Relaxed structures from a DFT study of the gas-phase oxidative addition CuCp + Si2H6 → Cu(SiH3)2Cp

They can include metastable forms and fragments. Learned potentials proposed many of the starting structures.

A free molecule (5 C, 1 Cu, 11 H and 2 Si atoms, singlet), relaxed in ωB97X-D3(BJ):
19
pbc="F F F"
Cu -0.023 -0.025 -0.082
C 1.561 0.182 1.423
H 2.592 -0.138 1.272
C 1.027 1.463 1.125
H 1.578 2.312 0.721
C -0.362 1.46 1.487
H -1.046 2.303 1.392
C -0.681 0.179 2.005
H -1.654 -0.143 2.375
C 0.5 -0.625 1.939
H 0.588 -1.66 2.27
Si -0.641 0.683 -2.135
H 0.523 0.875 -3.035
H -1.717 -0.01 -2.892
H -1.176 2.013 -1.738
Si -0.259 -1.855 -1.378
H 0.099 -1.862 -2.821
H 0.717 -2.744 -0.691
H -1.627 -2.409 -1.235

The reactants' complex (5 C, 1 Cu, 11 H and 2 Si atoms, singlet), relaxed in ωB97X-D3(BJ):
19
pbc="F F F"
Cu 0.427 0.638 -0.226
C 1.348 1.437 1.638
H 2.133 2.192 1.678
C -0.055 1.687 1.671
H -0.53 2.667 1.737
C -0.728 0.433 1.615
H -1.807 0.28 1.648
C 0.265 -0.598 1.56
H 0.074 -1.671 1.56
C 1.547 0.026 1.575
H 2.509 -0.487 1.566
Si -0.344 0.162 -2.397
H -1.481 1.039 -2.768
H 0.703 1.144 -1.672
H 0.495 -0.076 -3.6
Si -1.026 -1.881 -1.517
H -2.012 -1.686 -0.429
H 0.152 -2.638 -1.03
H -1.671 -2.666 -2.609
